Relaxed structures from a DFT study of Nb at the coincidence interface of Mo(110) with Ti-terminated TiN(111)

They can include metastable forms and reference structures, such as a clean host or a free molecule. Learned potentials proposed many of the starting structures, and made any amorphous part.

A periodic cell (Mo83N39NbTi52), relaxed in r2SCAN with the first 40 atoms held:
175
Lattice="7.2762 2.5725 0 -1.819 12.8626 0 1.4082 1.3979 23.1221" pbc="T T T"
N 3.259 3.461 18.85
N 6.189 3.461 18.849
N 0.016 13.747 18.849
N 1.681 6.017 18.855
N 4.643 6.024 18.851
N 7.595 6.029 18.851
N 3.031 8.578 18.867
N 5.992 8.583 18.862
N 7.358 11.148 18.868
N 1.496 11.155 18.86
N 4.421 11.15 18.865
N 2.935 13.741 18.851
N 5.852 13.734 18.855
Ti 1.846 2.611 20.042
Ti 4.768 2.605 20.049
Ti 3.209 5.189 20.025
Ti 6.176 5.189 20.032
Ti 1.546 7.737 20.031
Ti 4.521 7.745 20.024
Ti 7.502 7.755 20.022
Ti 2.92 10.304 20.05
Ti 5.861 10.306 20.041
Ti -0.001 10.304 20.053
Ti 1.472 12.885 20.053
Ti 4.369 12.88 20.054
Ti 5.852 15.462 20.052
Mo 3.229 3.897 22.427
Mo 5.931 3.897 22.409
Mo 2.426 6.517 22.389
Mo 5.132 6.501 22.402
Mo 7.82 6.482 22.423
Mo 1.534 9.121 22.399
Mo 4.26 9.118 22.399
Mo 6.982 9.105 22.392
Mo 0.562 11.66 22.371
Mo 3.323 11.675 22.378
Mo 6.073 11.687 22.39
Mo -0.437 14.193 22.389
Mo 2.311 14.204 22.375
Mo 5.072 14.217 22.37
Mo 0.953 1.243 1.493
Mo 0.055 3.823 1.524
Mo 2.774 3.82 1.515
Mo 5.5 3.818 1.504
Mo 1.894 6.395 1.507
Mo 4.614 6.394 1.518
Mo 0.979 8.975 1.471
Mo 3.712 8.972 1.481
Mo 6.444 8.969 1.492
Mo 0.05 11.543 1.467
Mo 2.784 11.548 1.462
Mo 5.519 11.549 1.466
Mo 1.863 14.107 1.482
Mo 4.594 14.112 1.471
Mo 1.877 2.535 3.723
Mo 4.601 2.537 3.715
Mo 0.969 5.109 3.721
Mo 3.701 5.107 3.723
Mo 6.428 5.107 3.726
Mo 0.059 7.685 3.703
Mo 2.787 7.683 3.71
Mo 5.514 7.685 3.721
Mo -0.853 10.258 3.693
Mo 1.878 10.255 3.701
Mo 4.606 10.258 3.699
Mo 0.961 12.829 3.703
Mo 3.691 12.83 3.695
Mo 5.508 15.4 3.71
Mo 1.882 6.392 5.943
Mo 0.973 8.981 5.918
Mo 3.698 8.971 5.933
Mo 6.42 8.961 5.928
Mo 0.059 11.55 5.936
Mo 2.784 11.553 5.929
Mo 5.507 11.552 5.925
Mo 4.607 14.12 5.94
Mo 0.971 1.253 5.958
Mo 0.054 3.822 5.958
Mo 2.786 3.823 5.959
Mo 5.515 3.824 5.963
Mo 4.603 6.393 5.952
Mo 1.882 14.117 5.952
Nb 0.041 7.686 8.147
Mo -0.845 10.281 8.146
Mo 1.891 10.267 8.138
Mo 4.582 10.262 8.135
Mo 1.88 2.537 8.195
Mo 4.615 2.541 8.19
Mo 0.959 5.089 8.185
Mo 3.688 5.1 8.194
Mo 6.42 5.104 8.195
Mo 2.783 7.682 8.161
Mo 5.487 7.675 8.178
Mo 0.985 12.84 8.171
Mo 3.711 12.842 8.162
Mo 5.53 15.406 8.181
Mo 1.02 1.271 10.411
Mo 2.769 3.811 10.414
Mo 5.533 3.827 10.414
Mo 1.809 6.353 10.392
Mo 4.54 6.354 10.394
Mo 7.285 6.37 10.404
Mo 3.636 8.949 10.397
Mo 6.348 8.929 10.402
Mo 0.926 8.975 10.409
Mo 0.126 11.585 10.366
Mo 2.817 11.58 10.36
Mo 5.498 11.558 10.383
Mo 1.955 14.147 10.402
Mo 4.69 14.156 10.387
Ti 1.81 2.597 12.731
Ti 4.706 2.593 12.732
Ti 0.349 5.175 12.74
Ti 3.276 5.176 12.731
Ti 6.186 5.174 12.729
Ti 4.675 7.747 12.746
Ti 1.424 12.874 12.738
Ti 4.361 12.868 12.747
Ti 5.786 15.452 12.733
Ti 1.709 7.742 12.762
Ti 0.045 10.294 12.76
Ti 3.023 10.296 12.761
Ti 6.008 10.307 12.767
N 3.258 1.735 13.933
N 1.777 4.326 13.921
N 4.698 4.321 13.925
N 7.616 4.314 13.93
N 0.228 6.9 13.919
N 3.182 6.904 13.916
N 6.124 6.903 13.916
N 1.577 9.461 13.931
N 4.541 9.467 13.923
N 0.011 12.02 13.935
N 2.947 12.022 13.933
N 5.895 12.027 13.934
N 4.36 14.593 13.935
Ti 3.224 3.461 15.13
Ti 6.15 3.457 15.129
Ti 1.704 6.043 15.136
Ti 4.641 6.042 15.133
Ti 7.572 6.038 15.132
Ti 0.14 8.604 15.144
Ti 3.091 8.612 15.141
Ti 6.038 8.615 15.138
Ti 1.516 11.168 15.135
Ti 4.464 11.173 15.139
Ti -0.018 13.742 15.128
Ti 2.912 13.739 15.128
Ti 5.848 13.739 15.131
N 1.793 2.597 16.386
N 4.721 2.596 16.39
N 3.199 5.169 16.384
N 6.137 5.17 16.384
N 1.631 7.74 16.393
N 4.582 7.74 16.388
N 7.531 7.741 16.385
N 0.067 10.312 16.4
N 3.009 10.312 16.4
N 5.956 10.312 16.397
N 1.478 12.884 16.396
N 4.408 12.883 16.399
N 5.827 15.458 16.393
Ti 1.749 4.311 17.648
Ti 3.123 6.873 17.643
Ti 6.075 6.879 17.644
Ti 4.503 9.437 17.648
Ti 7.449 9.44 17.645
Ti 4.694 4.313 17.652
Ti 7.633 4.314 17.655
Ti 1.564 9.437 17.65
Ti 0.048 12.021 17.654
Ti 2.975 12.016 17.652
Ti 5.905 12.012 17.652
Ti 1.47 14.602 17.656
Ti 4.398 14.598 17.655

A slab (Mo83N39NbTi52, net moment 8.1 μB), relaxed in r2SCAN with the first 40 atoms held:
175
Lattice="7.2762 2.5725 0 -1.819 12.8626 0 0 0 33.65" pbc="T T F"
N 1.835 0.884 12.577
N 0.319 3.456 12.578
N 3.259 3.461 12.578
N 6.189 3.461 12.577
N 1.681 6.017 12.583
N 4.643 6.024 12.578
N 0.082 8.575 12.595
N 3.031 8.578 12.595
N 5.992 8.583 12.59
N -1.424 11.161 12.583
N 1.496 11.155 12.588
N 4.421 11.15 12.592
N 2.935 13.741 12.579
Ti 1.846 2.611 13.77
Ti 4.768 2.605 13.777
Ti 0.226 5.182 13.75
Ti 3.209 5.189 13.752
Ti 6.176 5.189 13.76
Ti 1.546 7.737 13.759
Ti 4.521 7.745 13.751
Ti -0.001 10.304 13.781
Ti 2.92 10.304 13.777
Ti 5.861 10.306 13.769
Ti -1.424 12.889 13.78
Ti 1.472 12.885 13.781
Ti 4.369 12.88 13.781
Mo 1.382 1.33 16.116
Mo 5.931 3.897 16.137
Mo -0.294 6.532 16.12
Mo 2.426 6.517 16.117
Mo 5.132 6.501 16.129
Mo -1.203 9.114 16.118
Mo 1.534 9.121 16.127
Mo 4.26 9.118 16.127
Mo 0.562 11.66 16.099
Mo 3.323 11.675 16.106
Mo 2.311 14.204 16.103
Mo 5.072 14.217 16.098
Mo 0.544 3.909 16.151
Mo 3.229 3.897 16.155
Ti 1.795 2.604 6.5
Ti 4.732 2.603 6.501
Ti 0.252 5.179 6.499
Ti 3.193 5.178 6.5
Ti 6.132 5.177 6.5
Ti 1.647 7.751 6.501
Ti 4.588 7.751 6.5
Ti 0.105 10.322 6.502
Ti 3.043 10.323 6.502
Ti 5.983 10.323 6.502
Ti -1.427 12.893 6.501
Ti 1.509 12.894 6.502
Ti 4.445 12.894 6.502
N 0.342 1.745 7.635
N 3.278 1.745 7.637
N 1.742 4.319 7.634
N 4.68 4.318 7.634
N 0.196 6.888 7.636
N 3.137 6.89 7.635
N 6.078 6.891 7.634
N 1.591 9.459 7.639
N 4.531 9.46 7.637
N 0.055 12.033 7.64
N 2.991 12.032 7.64
N 5.929 12.031 7.64
N 4.395 14.606 7.638
Ti 1.824 0.884 8.855
Ti 0.289 3.459 8.851
Ti 3.228 3.459 8.852
Ti 6.165 3.458 8.854
Ti 1.683 6.03 8.852
Ti 4.625 6.031 8.851
Ti 0.136 8.598 8.857
Ti 3.076 8.599 8.855
Ti 6.017 8.601 8.854
Ti -1.401 11.171 8.857
Ti 1.536 11.17 8.858
Ti 4.473 11.169 8.858
Ti 2.94 13.745 8.856
N 1.789 2.6 10.114
N 4.723 2.6 10.116
N 0.242 5.168 10.114
N 3.186 5.169 10.113
N 6.127 5.171 10.113
N 1.625 7.738 10.118
N 4.571 7.739 10.116
N 0.079 10.311 10.122
N 3.017 10.31 10.122
N 5.958 10.31 10.121
N -1.441 12.889 10.118
N 1.49 12.887 10.12
N 4.422 12.885 10.121
Ti 0.354 1.743 11.386
Ti 3.289 1.742 11.386
Ti 1.744 4.31 11.38
Ti 4.69 4.313 11.383
Ti 0.168 6.869 11.377
Ti 3.118 6.873 11.375
Ti 6.07 6.878 11.377
Ti 1.562 9.44 11.381
Ti 4.5 9.439 11.379
Ti 0.05 12.024 11.383
Ti 2.976 12.02 11.382
Ti 5.905 12.016 11.381
Ti 4.4 14.601 11.385
Mo -0.368 2.645 18.349
Mo 2.363 2.64 18.343
Mo 5.093 2.641 18.329
Mo 0.578 7.797 18.343
Mo -0.345 10.373 18.317
Mo 2.39 10.373 18.324
Mo 5.123 10.372 18.329
Mo -1.271 12.934 18.322
Mo 1.462 12.94 18.316
Mo 4.196 12.944 18.316
Mo 1.465 5.223 18.369
Mo 4.184 5.222 18.364
Mo 3.303 7.796 18.356
Mo 6.024 7.798 18.369
Mo 1.463 1.359 20.558
Mo 0.561 3.932 20.571
Mo 3.287 3.93 20.566
Mo 6.012 3.93 20.564
Mo -0.353 6.511 20.567
Mo 2.377 6.512 20.573
Mo 5.107 6.506 20.571
Mo -1.256 9.083 20.561
Mo 1.471 9.085 20.562
Mo 4.197 9.086 20.567
Mo 0.561 11.652 20.554
Mo 3.291 11.654 20.555
Mo 2.375 14.22 20.558
Mo 5.106 14.224 20.55
Mo -0.35 2.649 22.797
Mo 2.379 2.648 22.796
Mo 5.108 2.647 22.792
Mo 1.469 5.224 22.798
Mo 4.198 5.223 22.799
Mo 0.562 7.8 22.803
Mo 3.289 7.796 22.799
Mo 6.017 7.799 22.802
Mo -0.352 10.368 22.79
Mo 2.378 10.368 22.794
Mo 5.108 10.368 22.795
Mo -1.259 12.934 22.795
Mo 1.468 12.938 22.791
Mo 4.195 12.936 22.796
Mo 1.47 1.362 25.028
Mo 0.559 3.933 25.036
Mo 3.29 3.933 25.033
Mo 6.02 3.934 25.033
Mo -0.356 6.503 25.031
Mo 2.375 6.506 25.038
Mo 5.108 6.506 25.033
Mo -1.261 9.083 25.033
Mo 1.464 9.079 25.033
Mo 4.185 9.088 25.049
Mo 0.57 11.649 25.043
Mo 3.29 11.66 25.03
Mo 2.382 14.227 25.03
Mo 5.112 14.232 25.025
Mo -0.346 2.649 27.159
Mo 2.383 2.656 27.156
Mo 5.121 2.651 27.16
Mo 1.459 5.22 27.16
Mo 4.2 5.215 27.156
Mo 0.554 7.789 27.161
Mo 3.292 7.761 27.163
Mo 6.016 7.788 27.164
Mo -0.378 10.368 27.161
Mo 5.129 10.367 27.161
Mo -1.257 12.945 27.163
Mo 4.197 12.945 27.16
Mo 1.463 12.973 27.161
Nb 2.374 10.368 27.298

A slab (Mo83N39NbTi52, net moment 8.1 μB), relaxed in r2SCAN with the first 40 atoms held:
175
Lattice="7.2762 2.5725 0 -1.819 12.8626 0 0 0 33.65" pbc="T T F"
N 1.835 0.884 12.577
N 0.319 3.456 12.578
N 3.259 3.461 12.578
N 6.189 3.461 12.577
N 1.681 6.017 12.583
N 4.643 6.024 12.578
N 0.082 8.575 12.595
N 3.031 8.578 12.595
N 5.992 8.583 12.59
N -1.424 11.161 12.583
N 1.496 11.155 12.588
N 4.421 11.15 12.592
N 2.935 13.741 12.579
Ti 1.846 2.611 13.77
Ti 4.768 2.605 13.777
Ti 0.226 5.182 13.75
Ti 3.209 5.189 13.752
Ti 6.176 5.189 13.76
Ti 1.546 7.737 13.759
Ti 4.521 7.745 13.751
Ti -0.001 10.304 13.781
Ti 2.92 10.304 13.777
Ti 5.861 10.306 13.769
Ti -1.424 12.889 13.78
Ti 1.472 12.885 13.781
Ti 4.369 12.88 13.781
Mo 1.382 1.33 16.116
Mo 5.931 3.897 16.137
Mo -0.294 6.532 16.12
Mo 2.426 6.517 16.117
Mo 5.132 6.501 16.129
Mo -1.203 9.114 16.118
Mo 1.534 9.121 16.127
Mo 4.26 9.118 16.127
Mo 0.562 11.66 16.099
Mo 3.323 11.675 16.106
Mo 2.311 14.204 16.103
Mo 5.072 14.217 16.098
Mo 0.544 3.909 16.151
Mo 3.229 3.897 16.155
Ti 1.794 2.604 6.5
Ti 4.732 2.603 6.501
Ti 0.252 5.179 6.499
Ti 3.193 5.178 6.499
Ti 6.132 5.177 6.5
Ti 1.647 7.751 6.5
Ti 4.588 7.751 6.499
Ti 0.105 10.322 6.502
Ti 3.043 10.323 6.502
Ti 5.983 10.323 6.501
Ti -1.427 12.893 6.501
Ti 1.509 12.894 6.502
Ti 4.445 12.894 6.502
N 0.342 1.745 7.635
N 3.278 1.745 7.637
N 1.742 4.319 7.634
N 4.68 4.318 7.634
N 0.195 6.888 7.636
N 3.137 6.89 7.635
N 6.077 6.891 7.634
N 1.591 9.459 7.639
N 4.531 9.46 7.637
N 0.055 12.033 7.64
N 2.991 12.032 7.64
N 5.929 12.031 7.64
N 4.395 14.606 7.638
Ti 1.824 0.884 8.855
Ti 0.289 3.459 8.851
Ti 3.228 3.459 8.852
Ti 6.165 3.458 8.854
Ti 1.683 6.029 8.852
Ti 4.625 6.031 8.851
Ti 0.136 8.598 8.857
Ti 3.076 8.599 8.855
Ti 6.017 8.601 8.854
Ti -1.401 11.171 8.857
Ti 1.536 11.17 8.857
Ti 4.473 11.169 8.858
Ti 2.94 13.745 8.856
N 1.789 2.6 10.114
N 4.723 2.6 10.116
N 0.241 5.168 10.114
N 3.186 5.169 10.113
N 6.127 5.171 10.113
N 1.625 7.738 10.118
N 4.571 7.739 10.115
N 0.079 10.311 10.122
N 3.017 10.31 10.122
N 5.958 10.31 10.121
N -1.441 12.889 10.118
N 1.49 12.887 10.12
N 4.422 12.885 10.121
Ti 0.354 1.742 11.386
Ti 3.289 1.742 11.386
Ti 1.744 4.31 11.38
Ti 4.69 4.313 11.383
Ti 0.168 6.869 11.377
Ti 3.118 6.873 11.375
Ti 6.07 6.878 11.376
Ti 1.562 9.44 11.381
Ti 4.5 9.439 11.379
Ti 0.05 12.024 11.383
Ti 2.976 12.02 11.382
Ti 5.905 12.016 11.381
Ti 4.4 14.601 11.385
Mo 2.362 2.641 18.342
Mo 5.093 2.641 18.331
Mo 0.578 7.797 18.342
Mo -0.346 10.373 18.317
Mo 2.39 10.373 18.323
Mo 5.124 10.371 18.331
Mo -1.271 12.934 18.321
Mo 1.461 12.939 18.315
Mo 4.195 12.944 18.316
Mo -0.368 2.645 18.352
Mo 1.464 5.224 18.369
Mo 4.184 5.221 18.363
Mo 3.304 7.797 18.356
Mo 6.023 7.796 18.369
Mo 1.464 1.357 20.559
Mo 0.559 3.931 20.575
Mo 3.285 3.932 20.569
Mo 6.012 3.93 20.563
Mo -0.353 6.513 20.57
Mo 2.375 6.512 20.57
Mo 5.106 6.509 20.572
Mo -1.256 9.083 20.557
Mo 1.47 9.085 20.56
Mo 4.196 9.086 20.566
Mo 0.563 11.651 20.55
Mo 3.292 11.654 20.554
Mo 2.374 14.223 20.559
Mo 5.107 14.222 20.552
Mo 2.379 2.648 22.799
Mo 5.102 2.639 22.785
Mo -0.344 2.657 22.79
Mo 1.469 5.228 22.801
Mo 4.191 5.228 22.797
Mo 0.559 7.797 22.802
Mo 3.286 7.799 22.799
Mo 6.018 7.798 22.802
Mo -0.349 10.364 22.79
Mo 2.377 10.367 22.797
Mo 5.106 10.368 22.799
Mo -1.253 12.932 22.788
Mo 1.468 12.933 22.792
Mo 4.195 12.936 22.793
Mo 1.486 1.358 25.04
Mo 0.57 3.942 25.048
Mo 3.273 3.937 25.044
Nb 6.018 3.933 25.034
Mo -0.347 6.511 25.044
Mo 2.38 6.514 25.045
Mo 5.102 6.526 25.045
Mo -1.265 9.085 25.04
Mo 1.466 9.083 25.041
Mo 4.198 9.081 25.043
Mo 0.556 11.648 25.037
Mo 3.282 11.653 25.038
Mo 2.369 14.216 25.042
Mo 5.112 14.207 25.036
Mo 2.382 2.649 27.177
Mo 5.096 2.63 27.19
Mo -0.332 2.667 27.19
Mo 1.473 5.231 27.178
Mo 4.196 5.231 27.176
Mo 0.558 7.796 27.166
Mo 3.287 7.798 27.173
Mo 6.021 7.796 27.171
Mo -0.355 10.365 27.172
Mo 2.372 10.367 27.166
Mo 5.103 10.368 27.165
Mo -1.253 12.93 27.175
Mo 1.466 12.931 27.176
Mo 4.19 12.939 27.17

A slab (Mo84N39NbTi52, net moment 7.3 μB), relaxed in r2SCAN with the first 40 atoms held:
176
Lattice="7.2762 2.5725 0 -1.819 12.8626 0 0 0 33.65" pbc="T T F"
N 1.835 0.884 12.577
N 0.319 3.456 12.578
N 3.259 3.461 12.578
N 6.189 3.461 12.577
N 1.681 6.017 12.583
N 4.643 6.024 12.578
N 0.082 8.575 12.595
N 3.031 8.578 12.595
N 5.992 8.583 12.59
N -1.424 11.161 12.583
N 1.496 11.155 12.588
N 4.421 11.15 12.592
N 2.935 13.741 12.579
Ti 1.846 2.611 13.77
Ti 4.768 2.605 13.777
Ti 0.226 5.182 13.75
Ti 3.209 5.189 13.752
Ti 6.176 5.189 13.76
Ti 1.546 7.737 13.759
Ti 4.521 7.745 13.751
Ti -0.001 10.304 13.781
Ti 2.92 10.304 13.777
Ti 5.861 10.306 13.769
Ti -1.424 12.889 13.78
Ti 1.472 12.885 13.781
Ti 4.369 12.88 13.781
Mo 1.382 1.33 16.116
Mo 5.931 3.897 16.137
Mo -0.294 6.532 16.12
Mo 2.426 6.517 16.117
Mo 5.132 6.501 16.129
Mo -1.203 9.114 16.118
Mo 1.534 9.121 16.127
Mo 4.26 9.118 16.127
Mo 0.562 11.66 16.099
Mo 3.323 11.675 16.106
Mo 2.311 14.204 16.103
Mo 5.072 14.217 16.098
Mo 0.544 3.909 16.151
Mo 3.229 3.897 16.155
Nb -1.361 11.191 4.469
Ti 1.796 2.594 6.492
Ti 4.761 2.578 6.485
Ti 0.246 5.19 6.492
Ti 3.2 5.171 6.486
Ti 6.139 5.168 6.496
Ti 1.637 7.757 6.495
Ti 4.595 7.758 6.487
Ti 3.032 10.33 6.501
Ti 0.055 10.354 6.516
Ti 5.98 10.361 6.482
Ti -1.424 12.837 6.515
Ti 1.48 12.868 6.48
Ti 4.484 12.919 6.512
N 3.282 1.737 7.614
N 0.343 1.759 7.631
N 1.743 4.316 7.618
N 4.684 4.309 7.62
N 0.19 6.895 7.626
N 3.136 6.89 7.617
N 6.078 6.889 7.624
N 1.604 9.453 7.634
N 4.531 9.468 7.619
N 2.971 12.026 7.628
N 0.056 12.033 7.689
N 5.927 12.033 7.684
N 4.393 14.603 7.683
Ti 0.291 3.468 8.846
Ti 3.231 3.456 8.838
Ti 1.686 6.031 8.843
Ti 4.625 6.029 8.841
Ti 3.083 8.595 8.847
Ti 6.016 8.606 8.844
Ti 1.824 0.9 8.853
Ti 6.165 3.47 8.856
Ti 0.146 8.591 8.861
Ti -1.405 11.17 8.914
Ti 1.541 11.156 8.862
Ti 4.459 11.164 8.855
Ti 2.924 13.733 8.852
N 1.79 2.605 10.111
N 4.723 2.599 10.111
N 0.242 5.171 10.109
N 3.187 5.168 10.106
N 6.127 5.176 10.11
N 1.629 7.735 10.116
N 4.575 7.737 10.11
N 0.082 10.305 10.135
N 3.017 10.304 10.124
N 5.956 10.31 10.117
N -1.441 12.897 10.127
N 1.486 12.885 10.12
N 4.413 12.881 10.13
Ti 0.354 1.741 11.384
Ti 3.289 1.745 11.386
Ti 1.744 4.31 11.377
Ti 4.688 4.314 11.38
Ti 0.168 6.865 11.375
Ti 3.118 6.873 11.372
Ti 6.07 6.878 11.373
Ti 1.561 9.44 11.38
Ti 4.5 9.437 11.377
Ti 0.052 12.025 11.386
Ti 2.98 12.022 11.382
Ti 5.905 12.012 11.384
Ti 4.397 14.602 11.389
Mo 2.362 2.641 18.341
Mo 5.092 2.641 18.331
Mo 0.579 7.797 18.343
Mo -0.346 10.374 18.319
Mo 2.39 10.373 18.323
Mo 5.124 10.371 18.331
Mo -1.272 12.935 18.322
Mo 1.461 12.939 18.317
Mo 4.195 12.944 18.316
Mo -0.367 2.645 18.351
Mo 1.465 5.224 18.371
Mo 4.184 5.221 18.363
Mo 3.304 7.796 18.357
Mo 6.023 7.797 18.369
Mo 1.462 1.359 20.56
Mo 0.561 3.931 20.572
Mo 3.287 3.93 20.569
Mo 6.012 3.93 20.565
Mo -0.352 6.513 20.569
Mo 2.378 6.51 20.572
Mo 5.108 6.507 20.573
Mo -1.256 9.083 20.556
Mo 1.471 9.085 20.561
Mo 4.197 9.086 20.565
Mo 0.561 11.652 20.552
Mo 3.291 11.654 20.553
Mo 2.373 14.222 20.556
Mo 5.105 14.223 20.553
Mo -0.35 2.649 22.801
Mo 2.379 2.648 22.799
Mo 5.108 2.648 22.796
Mo 1.469 5.223 22.801
Mo 4.198 5.222 22.802
Mo 0.559 7.796 22.798
Mo 3.288 7.796 22.799
Mo 6.017 7.796 22.8
Mo -0.351 10.367 22.791
Mo 2.377 10.368 22.793
Mo 5.106 10.368 22.796
Mo -1.259 12.938 22.794
Mo 1.468 12.938 22.792
Mo 4.197 12.939 22.791
Mo 1.47 1.361 25.035
Mo 0.56 3.934 25.041
Mo 3.29 3.933 25.039
Mo 6.018 3.933 25.037
Mo -0.352 6.51 25.04
Mo 2.377 6.509 25.041
Mo 5.107 6.508 25.041
Mo -1.261 9.083 25.035
Mo 1.467 9.083 25.036
Mo 4.195 9.083 25.038
Mo 0.559 11.654 25.032
Mo 3.287 11.655 25.033
Mo 2.379 14.224 25.034
Mo 5.107 14.225 25.033
Mo -0.346 2.649 27.163
Mo 2.382 2.649 27.163
Mo 5.11 2.648 27.162
Mo 1.47 5.223 27.163
Mo 4.2 5.223 27.163
Mo 0.556 7.796 27.162
Mo 3.286 7.796 27.162
Mo 6.016 7.796 27.163
Mo -0.353 10.367 27.161
Mo 2.375 10.368 27.161
Mo 5.103 10.368 27.162
Mo -1.258 12.939 27.161
Mo 1.469 12.939 27.161
Mo 4.196 12.939 27.161

A slab (Mo84N39NbTi52, net moment 3.1 μB), relaxed in r2SCAN with the first 40 atoms held:
176
Lattice="7.2762 2.5725 0 -1.819 12.8626 0 0 0 33.65" pbc="T T F"
N 1.835 0.884 12.577
N 0.319 3.456 12.578
N 3.259 3.461 12.578
N 6.189 3.461 12.577
N 1.681 6.017 12.583
N 4.643 6.024 12.578
N 0.082 8.575 12.595
N 3.031 8.578 12.595
N 5.992 8.583 12.59
N -1.424 11.161 12.583
N 1.496 11.155 12.588
N 4.421 11.15 12.592
N 2.935 13.741 12.579
Ti 1.846 2.611 13.77
Ti 4.768 2.605 13.777
Ti 0.226 5.182 13.75
Ti 3.209 5.189 13.752
Ti 6.176 5.189 13.76
Ti 1.546 7.737 13.759
Ti 4.521 7.745 13.751
Ti -0.001 10.304 13.781
Ti 2.92 10.304 13.777
Ti 5.861 10.306 13.769
Ti -1.424 12.889 13.78
Ti 1.472 12.885 13.781
Ti 4.369 12.88 13.781
Mo 1.382 1.33 16.116
Mo 5.931 3.897 16.137
Mo -0.294 6.532 16.12
Mo 2.426 6.517 16.117
Mo 5.132 6.501 16.129
Mo -1.203 9.114 16.118
Mo 1.534 9.121 16.127
Mo 4.26 9.118 16.127
Mo 0.562 11.66 16.099
Mo 3.323 11.675 16.106
Mo 2.311 14.204 16.103
Mo 5.072 14.217 16.098
Mo 0.544 3.909 16.151
Mo 3.229 3.897 16.155
Nb -1.34 11.181 4.459
Ti 1.794 2.593 6.492
Ti 4.762 2.577 6.48
Ti 0.248 5.189 6.492
Ti 3.197 5.172 6.485
Ti 6.139 5.167 6.495
Ti 1.638 7.758 6.492
Ti 4.595 7.755 6.487
Ti 3.032 10.334 6.496
Ti 0.059 10.352 6.528
Ti 5.979 10.364 6.476
Ti -1.422 12.839 6.521
Ti 1.482 12.867 6.476
Ti 4.482 12.918 6.517
N 3.282 1.738 7.613
N 0.343 1.759 7.631
N 1.742 4.316 7.618
N 4.683 4.311 7.618
N 0.191 6.894 7.623
N 3.137 6.89 7.617
N 6.079 6.89 7.623
N 1.604 9.452 7.634
N 4.531 9.466 7.617
N 2.973 12.026 7.63
N 0.056 12.033 7.69
N 5.927 12.033 7.685
N 4.394 14.604 7.682
Ti 0.291 3.467 8.846
Ti 3.231 3.457 8.838
Ti 1.687 6.031 8.842
Ti 4.626 6.03 8.84
Ti 3.082 8.595 8.847
Ti 6.017 8.606 8.844
Ti 1.824 0.897 8.855
Ti 6.165 3.469 8.856
Ti 0.145 8.591 8.862
Ti -1.405 11.17 8.914
Ti 1.541 11.158 8.864
Ti 4.462 11.162 8.857
Ti 2.924 13.736 8.853
N 1.79 2.605 10.111
N 4.722 2.599 10.111
N 0.242 5.171 10.109
N 3.187 5.168 10.106
N 6.127 5.176 10.109
N 1.629 7.735 10.115
N 4.574 7.738 10.11
N 0.083 10.305 10.134
N 3.018 10.304 10.123
N 5.957 10.31 10.117
N -1.441 12.897 10.127
N 1.486 12.886 10.12
N 4.413 12.881 10.13
Ti 0.354 1.741 11.384
Ti 3.289 1.744 11.386
Ti 1.744 4.31 11.377
Ti 4.688 4.314 11.38
Ti 0.169 6.865 11.375
Ti 3.118 6.873 11.372
Ti 6.07 6.878 11.373
Ti 1.561 9.44 11.38
Ti 4.5 9.437 11.377
Ti 0.052 12.026 11.387
Ti 2.98 12.022 11.382
Ti 5.905 12.012 11.385
Ti 4.397 14.603 11.389
Mo 2.362 2.642 18.342
Mo 5.093 2.643 18.332
Mo 0.579 7.798 18.343
Mo -0.346 10.375 18.319
Mo 2.39 10.375 18.323
Mo 5.124 10.373 18.331
Mo -1.271 12.936 18.322
Mo 1.461 12.941 18.317
Mo 4.195 12.946 18.316
Mo -0.367 2.646 18.352
Mo 1.465 5.225 18.371
Mo 4.184 5.223 18.363
Mo 3.304 7.798 18.357
Mo 6.024 7.798 18.369
Mo 1.463 1.361 20.561
Mo 0.561 3.934 20.573
Mo 3.287 3.933 20.57
Mo 6.012 3.933 20.565
Mo -0.352 6.515 20.57
Mo 2.378 6.513 20.572
Mo 5.109 6.509 20.573
Mo -1.256 9.086 20.556
Mo 1.471 9.088 20.561
Mo 4.197 9.088 20.566
Mo 0.561 11.655 20.552
Mo 3.292 11.657 20.553
Mo 2.374 14.225 20.557
Mo 5.105 14.226 20.554
Mo -0.35 2.652 22.802
Mo 2.38 2.652 22.8
Mo 5.108 2.651 22.796
Mo 1.469 5.226 22.802
Mo 4.198 5.226 22.803
Mo 0.559 7.799 22.799
Mo 3.288 7.799 22.8
Mo 6.017 7.799 22.801
Mo -0.351 10.371 22.791
Mo 2.378 10.371 22.793
Mo 5.107 10.372 22.796
Mo -1.259 12.941 22.794
Mo 1.469 12.941 22.793
Mo 4.197 12.942 22.791
Mo 1.47 1.365 25.036
Mo 0.561 3.938 25.041
Mo 3.29 3.938 25.04
Mo 6.018 3.937 25.038
Mo -0.352 6.514 25.04
Mo 2.378 6.513 25.041
Mo 5.107 6.512 25.042
Mo -1.261 9.087 25.035
Mo 1.467 9.087 25.037
Mo 4.195 9.087 25.039
Mo 0.559 11.658 25.033
Mo 3.287 11.659 25.034
Mo 2.379 14.228 25.035
Mo 5.108 14.229 25.033
Mo -0.346 2.654 27.163
Mo 2.383 2.653 27.163
Mo 5.111 2.653 27.163
Mo 1.471 5.227 27.163
Mo 4.2 5.227 27.163
Mo 0.556 7.8 27.163
Mo 3.286 7.8 27.163
Mo 6.016 7.8 27.163
Mo -0.353 10.372 27.162
Mo 2.375 10.373 27.162
Mo 5.104 10.373 27.162
Mo -1.258 12.943 27.162
Mo 1.469 12.943 27.162
Mo 4.196 12.943 27.161
